Relaxed surfaces of IrRh4Zr (P4/mmm)

Miller indices refer to the conventional cell with roughly a = 3.9 Å, c = 11.7 Å. A slab's termination, or an adsorbate's site, needn't be the most stable one. Unless it was free, the lattice is the bulk crystal's, which may come from another functional.

A (113) slab (10 Ir, 40 Rh and 10 Zr atoms), relaxed in r2SCAN:
60
Lattice="5.4808 0 0 2.7404 14.3992 0 0 0 24.1232" pbc="T T F"
Rh 1.398 0.719 7.626
Rh 4.083 0.719 7.626
Rh 2.74 3.182 7.566
Zr 5.481 3.259 7.565
Rh 1.37 5.679 7.556
Rh 4.111 5.679 7.556
Zr 2.74 8.074 7.595
Rh 5.481 8.142 7.605
Rh 4.115 10.57 7.715
Rh 6.846 10.57 7.715
Ir 5.481 12.849 7.671
Ir 2.74 12.859 7.726
Zr 5.481 6.458 9.718
Zr 2.74 1.679 9.802
Rh 5.481 1.68 9.767
Rh 1.362 4.07 9.754
Rh 4.119 4.07 9.754
Rh 2.74 6.523 9.798
Ir 2.74 11.258 9.818
Rh 4.111 13.602 9.845
Rh 6.85 13.602 9.845
Rh 4.093 8.951 9.861
Rh 6.869 8.951 9.861
Ir 5.481 11.262 9.9
Zr 2.74 4.873 12.022
Rh 5.481 4.927 12.028
Rh 4.104 12.021 12.049
Rh 6.858 12.021 12.049
Rh 2.74 0.084 12.096
Zr 5.481 0.139 12.101
Rh 1.37 2.506 12.062
Rh 4.111 2.506 12.062
Rh 4.104 7.39 12.074
Rh 6.858 7.39 12.074
Ir 2.74 9.705 12.062
Ir 5.481 9.705 12.062
Ir 5.481 8.148 14.223
Zr 5.481 3.333 14.321
Rh 1.37 5.808 14.278
Rh 4.111 5.808 14.278
Ir 2.74 8.153 14.305
Rh 4.093 10.46 14.262
Rh 6.869 10.46 14.262
Rh 2.74 12.888 14.326
Rh 1.379 0.942 14.369
Rh 4.102 0.942 14.369
Rh 2.74 3.331 14.356
Zr 5.481 12.952 14.406
Ir 2.74 6.552 16.398
Rh 4.115 8.841 16.408
Rh 6.846 8.841 16.408
Rh 1.343 4.292 16.498
Rh 4.138 4.292 16.498
Ir 5.481 6.561 16.452
Zr 2.74 11.337 16.529
Rh 5.481 11.268 16.518
Zr 2.74 1.752 16.558
Rh 5.481 1.83 16.557
Rh 4.111 13.731 16.567
Rh 6.85 13.731 16.567

A (112) slab (10 Ir, 40 Rh and 10 Zr atoms), relaxed in r2SCAN with the first 24 atoms held:
60
Lattice="5.4808 0 0 0 13.0303 0 0 0 27.033" pbc="T T F"
Ir 0 9.572 11.229
Ir 2.74 9.572 11.229
Rh 1.37 7.307 11.689
Rh 4.111 7.307 11.689
Zr 0 4.818 12.046
Rh 2.74 4.88 12.074
Rh 1.37 2.481 12.472
Rh 4.111 2.481 12.472
Rh 0 0.082 12.87
Zr 2.74 0.144 12.899
Rh 1.37 10.685 13.255
Rh 4.111 10.685 13.255
Ir 0 8.42 13.715
Ir 2.74 8.42 13.715
Rh 1.37 6.154 14.175
Rh 4.111 6.154 14.175
Zr 2.74 3.665 14.532
Rh 0 3.727 14.561
Rh 1.37 1.328 14.959
Rh 4.111 1.328 14.959
Zr 0 12.022 15.385
Rh 2.74 11.959 15.356
Rh 1.37 9.532 15.742
Rh 4.111 9.532 15.742
Rh 1.357 4.716 7.578
Rh 4.124 4.716 7.578
Zr 2.74 2.469 7.939
Rh 0 2.36 7.958
Rh 1.335 12.999 8.399
Rh 4.146 12.999 8.399
Ir 0 10.76 8.802
Ir 2.74 10.763 8.874
Rh 1.362 8.514 9.257
Rh 4.119 8.514 9.257
Zr 2.74 6.015 9.494
Rh 0 6.091 9.542
Rh 1.383 3.661 9.981
Rh 4.098 3.661 9.981
Zr 0 1.285 10.389
Rh 2.74 1.274 10.364
Rh 1.375 11.874 10.818
Rh 4.105 11.874 10.818
Ir 0 7.265 16.149
Ir 2.74 7.295 16.221
Rh 1.375 4.972 16.6
Rh 4.106 4.972 16.6
Zr 0 2.519 17.052
Rh 2.74 2.533 17.067
Rh 1.366 0.107 17.541
Rh 4.115 0.107 17.541
Rh 0 10.761 17.812
Zr 2.74 10.835 17.835
Rh 1.364 8.341 18.161
Rh 4.117 8.341 18.161
Ir 0 6.114 18.603
Ir 2.74 6.078 18.556
Rh 1.348 3.878 19.036
Rh 4.133 3.878 19.036
Zr 2.74 1.443 19.392
Rh 0 1.513 19.446

A (001) slab (2 Ir, 8 Rh and 2 Zr atoms), relaxed in r2SCAN with the first 4 atoms held:
12
Lattice="3.8755 0 0 0 3.8755 0 0 0 24.7818" pbc="T T F"
Zr 0 0 11.45
Rh 1.938 1.938 11.519
Rh 1.938 0 13.558
Rh 0 1.938 13.558
Rh 1.938 1.938 7.549
Zr 0 0 7.598
Rh 1.938 0 9.506
Rh 0 1.938 9.506
Ir 1.938 1.938 15.41
Ir 0 0 15.466
Rh 1.938 0 17.214
Rh 0 1.938 17.214

A (111) slab (8 Ir, 32 Rh and 8 Zr atoms), relaxed in r2SCAN with the first 16 atoms held:
48
Lattice="5.4808 0 0 2.7404 12.135 0 0 0 24.7973" pbc="T T F"
Rh 2.74 2.563 11.051
Zr 5.481 2.63 11.066
Rh 4.111 8.774 11.084
Rh 6.851 8.774 11.084
Rh 1.37 0.267 11.925
Rh 4.111 0.267 11.925
Zr 5.481 6.411 11.943
Rh 2.74 6.478 11.958
Rh 1.37 4.211 12.839
Rh 4.111 4.211 12.839
Ir 2.74 10.278 12.839
Ir 5.481 10.278 12.839
Rh 5.481 1.944 13.72
Zr 2.74 2.011 13.736
Rh 4.111 8.155 13.754
Rh 6.851 8.155 13.754
Rh 1.357 5.385 7.598
Rh 4.122 5.385 7.598
Ir 2.74 11.48 7.681
Ir 5.481 11.49 7.698
Zr 2.739 3.223 8.401
Rh 5.479 3.182 8.457
Rh 4.121 9.422 8.492
Rh 6.839 9.422 8.491
Rh 1.363 0.959 9.238
Rh 4.116 0.959 9.238
Zr 2.74 7.031 9.215
Rh 5.48 7.116 9.232
Rh 1.383 4.833 10.169
Rh 4.097 4.833 10.169
Ir 2.74 10.878 10.198
Ir 5.48 10.925 10.229
Rh 4.099 11.808 14.563
Rh 6.863 11.808 14.564
Zr 2.741 5.81 14.655
Rh 5.481 5.828 14.677
Ir 5.481 9.616 15.486
Rh 1.374 3.548 15.608
Rh 4.107 3.548 15.608
Ir 2.741 9.656 15.586
Rh 2.741 1.284 16.341
Rh 4.096 7.526 16.345
Rh 6.866 7.526 16.345
Zr 5.481 1.313 16.368
Rh 4.11 11.211 17.116
Rh 6.853 11.21 17.116
Zr 5.482 5.2 17.174
Rh 2.741 5.291 17.2

A (112) slab (20 Ir, 80 Rh and 20 Zr atoms), relaxed in r2SCAN:
120
Lattice="5.4808 0 0 0 26.0605 0 0 0 27.4309" pbc="T T F"
Rh 1.357 4.688 7.565
Rh 4.124 4.688 7.565
Zr 2.74 2.441 7.941
Rh 0 15.297 7.949
Rh 0 2.338 7.965
Zr 2.74 15.368 8
Rh 1.347 12.946 8.39
Rh 4.133 12.946 8.39
Rh 1.335 26.021 8.428
Rh 4.145 26.021 8.428
Ir 0 10.726 8.836
Ir 2.74 10.751 8.892
Ir 0 23.792 8.852
Ir 2.74 23.806 8.909
Rh 1.353 8.503 9.282
Rh 4.127 8.503 9.282
Rh 1.363 21.559 9.285
Rh 4.117 21.559 9.285
Zr 2.74 6.004 9.468
Rh 0 6.082 9.52
Zr 2.74 19.047 9.551
Rh 0 19.126 9.576
Rh 1.365 16.724 9.832
Rh 4.116 16.724 9.832
Rh 1.382 3.644 9.969
Rh 4.099 3.644 9.969
Rh 2.74 14.296 10.34
Zr 0 1.271 10.412
Rh 2.74 1.263 10.385
Zr 0 14.307 10.359
Rh 1.376 11.86 10.848
Rh 4.105 11.86 10.848
Rh 1.373 24.902 10.867
Rh 4.107 24.902 10.867
Ir 2.74 9.537 11.23
Ir 2.74 22.586 11.241
Ir 0 9.569 11.299
Ir 0 22.611 11.319
Rh 1.374 7.278 11.684
Rh 4.107 7.278 11.684
Rh 1.382 20.324 11.674
Rh 4.099 20.324 11.674
Zr 0 4.831 12.018
Rh 2.74 4.876 12.027
Zr 0 17.849 11.964
Rh 2.74 17.91 11.986
Rh 1.373 15.512 12.423
Rh 4.108 15.512 12.423
Rh 1.366 2.481 12.473
Rh 4.114 2.481 12.473
Rh 0 0.094 12.93
Zr 2.74 0.153 12.945
Rh 0 13.13 12.885
Zr 2.74 13.173 12.916
Rh 1.379 10.689 13.292
Rh 4.102 10.689 13.292
Rh 1.375 23.725 13.314
Rh 4.105 23.725 13.314
Ir 0 8.42 13.715
Ir 2.74 8.42 13.715
Ir 0 21.45 13.715
Ir 2.74 21.45 13.715
Rh 1.379 6.151 14.139
Rh 4.102 6.151 14.139
Rh 1.375 19.174 14.117
Rh 4.105 19.174 14.117
Rh 0 3.709 14.546
Zr 2.74 3.666 14.515
Rh 0 16.745 14.501
Zr 2.74 16.687 14.486
Rh 1.373 1.327 15.008
Rh 4.108 1.327 15.008
Rh 1.366 14.358 14.958
Rh 4.114 14.358 14.958
Zr 0 12.008 15.413
Rh 2.74 11.964 15.403
Rh 2.74 24.99 15.445
Zr 0 25.051 15.467
Rh 1.374 9.562 15.746
Rh 4.107 9.562 15.746
Rh 1.382 22.576 15.757
Rh 4.099 22.576 15.757
Ir 0 7.27 16.132
Ir 0 20.288 16.112
Ir 2.74 7.303 16.201
Ir 2.74 20.314 16.19
Rh 1.376 4.979 16.583
Rh 4.105 4.979 16.583
Rh 1.373 17.998 16.564
Rh 4.107 17.998 16.564
Zr 0 15.568 17.019
Rh 2.74 15.576 17.046
Zr 0 2.532 17.072
Rh 2.74 2.543 17.091
Rh 1.382 13.195 17.462
Rh 4.099 13.195 17.462
Rh 1.365 0.115 17.599
Rh 4.116 0.115 17.599
Rh 0 10.758 17.911
Rh 0 23.774 17.855
Zr 2.74 23.852 17.88
Zr 2.74 10.836 17.963
Rh 1.353 8.336 18.149
Rh 4.127 8.336 18.149
Rh 1.363 21.341 18.146
Rh 4.117 21.341 18.146
Ir 2.74 6.088 18.539
Ir 2.74 19.094 18.522
Ir 0 6.114 18.595
Ir 0 19.108 18.579
Rh 1.347 3.893 19.041
Rh 4.133 3.893 19.041
Rh 1.335 16.879 19.003
Rh 4.145 16.879 19.003
Zr 2.74 1.471 19.431
Rh 0 1.542 19.482
Zr 2.74 14.398 19.49
Rh 0 14.501 19.466
Rh 1.357 12.151 19.866
Rh 4.124 12.151 19.866
